Relaxed crystal structures

Mg5Se3 (P4/mmm), relaxed in r2SCAN+rVV10:
{"group": "P4/mmm", "cell": {"a": 5.462, "c": 5.641}, "sites": [["Mg", "1a", 0, 0, 0], ["Mg", "2e", 0, 0.5, 0.5], ["Mg", "2h", 0.5, 0.5, 0.2477], ["Se", "1b", 0, 0, 0.5], ["Se", "2f", 0, 0.5, 0]]}

Mg5Se3 (I4/mmm), relaxed in r2SCAN+rVV10:
{"group": "I4/mmm", "cell": {"a": 3.847, "c": 23.63}, "sites": [["Se", "2a", 0, 0, 0], ["Mg", "2b", 0, 0, 0.5], ["Mg", "4e", 0, 0, 0.1191], ["Se", "4e", 0, 0, 0.385], ["Mg", "4e", 0, 0, 0.2749]]}

Mg5Se3 (R-3m), relaxed in r2SCAN+rVV10:
{"group": "R-3m", "cell": {"a": 3.782, "c": 43.511}, "sites": [["Se", "3a", 0, 0, 0], ["Mg", "6c", 0, 0, 0.3699], ["Se", "6c", 0, 0, 0.74], ["Mg", "6c", 0, 0, 0.1099], ["Mg", "3b", 0, 0, 0.5]]}

Mg5Se3 (P-3m1), relaxed in r2SCAN+rVV10:
{"group": "P-3m1", "cell": {"a": 3.859, "c": 15.103}, "sites": [["Se", "1a", 0, 0, 0], ["Mg", "2d", "1/3", "2/3", 0.1034], ["Mg", "2d", "1/3", "2/3", 0.2923], ["Se", "2d", "2/3", "1/3", 0.3952], ["Mg", "1b", 0, 0, 0.5]]}

Mg5Se3 (P4/nmm), relaxed in r2SCAN+rVV10:
{"group": "P4/nmm", "origin": 2, "cell": {"a": 3.832, "c": 114.924}, "sites": [["Se", "2c", 0.25, 0.25, 0.0119], ["Mg", "2c", 0.25, 0.25, 0.9881], ["Mg", "2c", 0.25, 0.25, 0.0357], ["Se", "2c", 0.25, 0.25, 0.9643], ["Se", "2c", 0.25, 0.25, 0.0595], ["Mg", "2c", 0.25, 0.25, 0.9404], ["Mg", "2c", 0.25, 0.25, 0.0834], ["Se", "2c", 0.25, 0.25, 0.9166], ["Se", "2c", 0.25, 0.25, 0.1072], ["Mg", "2c", 0.25, 0.25, 0.8928], ["Mg", "2c", 0.25, 0.25, 0.131], ["Se", "2c", 0.25, 0.25, 0.869], ["Se", "2c", 0.25, 0.25, 0.1548], ["Mg", "2c", 0.25, 0.25, 0.8452], ["Mg", "2c", 0.25, 0.25, 0.1786], ["Se", "2c", 0.25, 0.25, 0.8214], ["Se", "2c", 0.25, 0.25, 0.2025], ["Mg", "2c", 0.25, 0.25, 0.7975], ["Mg", "2c", 0.25, 0.25, 0.2263], ["Se", "2c", 0.25, 0.25, 0.7737], ["Se", "2c", 0.25, 0.25, 0.2501], ["Mg", "2c", 0.25, 0.25, 0.7499], ["Mg", "2c", 0.25, 0.25, 0.2739], ["Se", "2c", 0.25, 0.25, 0.726], ["Se", "2c", 0.25, 0.25, 0.2977], ["Mg", "2c", 0.25, 0.25, 0.7021], ["Mg", "2c", 0.25, 0.25, 0.3212], ["Se", "2c", 0.25, 0.25, 0.6782], ["Se", "2c", 0.25, 0.25, 0.3451], ["Mg", "2c", 0.25, 0.25, 0.6536], ["Mg", "2c", 0.25, 0.25, 0.3677], ["Mg", "2c", 0.25, 0.25, 0.6195], ["Mg", "2c", 0.25, 0.25, 0.395], ["Mg", "2c", 0.25, 0.25, 0.5911], ["Mg", "2c", 0.25, 0.25, 0.4228], ["Mg", "2c", 0.25, 0.25, 0.5631], ["Mg", "2c", 0.25, 0.25, 0.4509], ["Mg", "2c", 0.25, 0.25, 0.5352], ["Mg", "2c", 0.25, 0.25, 0.4789], ["Mg", "2c", 0.25, 0.25, 0.507]]}

Mg5Se3 (P3), relaxed in r2SCAN+rVV10:
{"group": "P3", "cell": {"a": 6.65, "c": 44.474}, "sites": [["Mg", "3d", 0.31, 0.0005, 0], ["Se", "3d", 0.6614, 0, 0.0349], ["Mg", "1a", 0, 0, 0.0709], ["Mg", "1b", "1/3", "2/3", 0.0712], ["Mg", "1c", "2/3", "1/3", 0.0712], ["Se", "3d", 0.3329, 0, 0.1061], ["Mg", "3d", 0.6668, 0, 0.142], ["Se", "1a", 0, 0, 0.1771], ["Se", "1b", "1/3", "2/3", 0.177], ["Se", "1c", "2/3", "1/3", 0.177], ["Mg", "3d", 0.3333, 0, 0.213], ["Se", "3d", 0.6666, 0, 0.248], ["Mg", "1a", 0, 0, 0.284], ["Mg", "1b", "1/3", "2/3", 0.284], ["Mg", "1c", "2/3", "1/3", 0.284], ["Se", "3d", 0.3333, 0, 0.319], ["Mg", "3d", 0.6667, 0, 0.355], ["Se", "1a", 0, 0, 0.39], ["Se", "1b", "1/3", "2/3", 0.39], ["Se", "1c", "2/3", "1/3", 0.39], ["Mg", "3d", 0.3333, 0, 0.4259], ["Se", "3d", 0.6667, 0, 0.461], ["Mg", "1a", 0, 0, 0.4969], ["Mg", "1b", "1/3", "2/3", 0.4969], ["Mg", "1c", "2/3", "1/3", 0.4969], ["Se", "3d", 0.3337, 0.0001, 0.532], ["Mg", "3d", 0.6682, -0.0001, 0.5679], ["Se", "1a", 0, 0, 0.6032], ["Se", "1b", "1/3", "2/3", 0.6028], ["Se", "1c", "2/3", "1/3", 0.6029], ["Mg", "3d", 0.3383, 0, 0.639], ["Se", "3d", 0.6752, -0.0013, 0.673], ["Mg", "1a", 0, 0, 0.7102], ["Mg", "3d", 0.4838, -0.0032, 0.722], ["Mg", "1b", "1/3", "2/3", 0.7751], ["Mg", "3d", 0.8394, 0.6769, 0.774], ["Mg", "1a", 0, 0, 0.83], ["Mg", "3d", 0.5023, 0.0028, 0.8296], ["Mg", "1b", "1/3", "2/3", 0.8852], ["Mg", "3d", 0.8325, 0.6683, 0.8857], ["Mg", "1a", 0, 0, 0.9439], ["Mg", "3d", 0.5165, -0.0011, 0.9413]]}

Mg5Se3 (Cmcm), relaxed in r2SCAN+rVV10:
{"group": "Cmcm", "cell": {"a": 114.64, "b": 5.463, "c": 5.395}, "sites": [["Se", "4c", 0, 0.25, 0.25], ["Mg", "4c", 0, 0.75, 0.25], ["Se", "8g", 0.0238, 0.75, 0.25], ["Mg", "8g", 0.0239, 0.25, 0.25], ["Se", "8g", 0.0477, 0.25, 0.25], ["Mg", "8g", 0.0477, 0.75, 0.25], ["Se", "8g", 0.0715, 0.7501, 0.25], ["Mg", "8g", 0.0716, 0.2501, 0.25], ["Se", "8g", 0.0954, 0.2501, 0.25], ["Mg", "8g", 0.0954, 0.7502, 0.25], ["Se", "8g", 0.1192, 0.7503, 0.25], ["Mg", "8g", 0.1194, 0.2504, 0.25], ["Se", "8g", 0.1433, 0.2507, 0.25], ["Mg", "8g", 0.1428, 0.7514, 0.25], ["Se", "8g", 0.1667, 0.7478, 0.25], ["Mg", "8g", 0.1677, 0.2534, 0.25], ["Mg", "8g", 0.1893, 0.8315, 0.25], ["Mg", "8g", 0.2015, 0.3284, 0.25], ["Mg", "8g", 0.2159, 0.8312, 0.25], ["Mg", "8g", 0.2294, 0.3322, 0.25], ["Mg", "8g", 0.2431, 0.8315, 0.25]]}

Mg5Se3 (P4/nmm), relaxed in r2SCAN+rVV10:
{"group": "P4/nmm", "origin": 2, "cell": {"a": 3.834, "c": 69.014}, "sites": [["Mg", "2c", 0.25, 0.25, 0.0115], ["Mg", "2c", 0.25, 0.25, 0.058], ["Mg", "2c", 0.25, 0.25, 0.1048], ["Mg", "2c", 0.25, 0.25, 0.1613], ["Mg", "2c", 0.25, 0.25, 0.2421], ["Mg", "2c", 0.25, 0.25, 0.3216], ["Mg", "2c", 0.25, 0.25, 0.4009], ["Mg", "2c", 0.25, 0.25, 0.4802], ["Mg", "2c", 0.25, 0.25, 0.5595], ["Mg", "2c", 0.25, 0.25, 0.6387], ["Mg", "2c", 0.25, 0.25, 0.7179], ["Mg", "2c", 0.25, 0.25, 0.7967], ["Mg", "2c", 0.25, 0.25, 0.8741], ["Mg", "2c", 0.25, 0.25, 0.9191], ["Mg", "2c", 0.25, 0.25, 0.9653], ["Se", "2c", 0.25, 0.25, 0.2023], ["Se", "2c", 0.25, 0.25, 0.2819], ["Se", "2c", 0.25, 0.25, 0.3612], ["Se", "2c", 0.25, 0.25, 0.4405], ["Se", "2c", 0.25, 0.25, 0.5198], ["Se", "2c", 0.25, 0.25, 0.5991], ["Se", "2c", 0.25, 0.25, 0.6784], ["Se", "2c", 0.25, 0.25, 0.7576], ["Se", "2c", 0.25, 0.25, 0.8365]]}
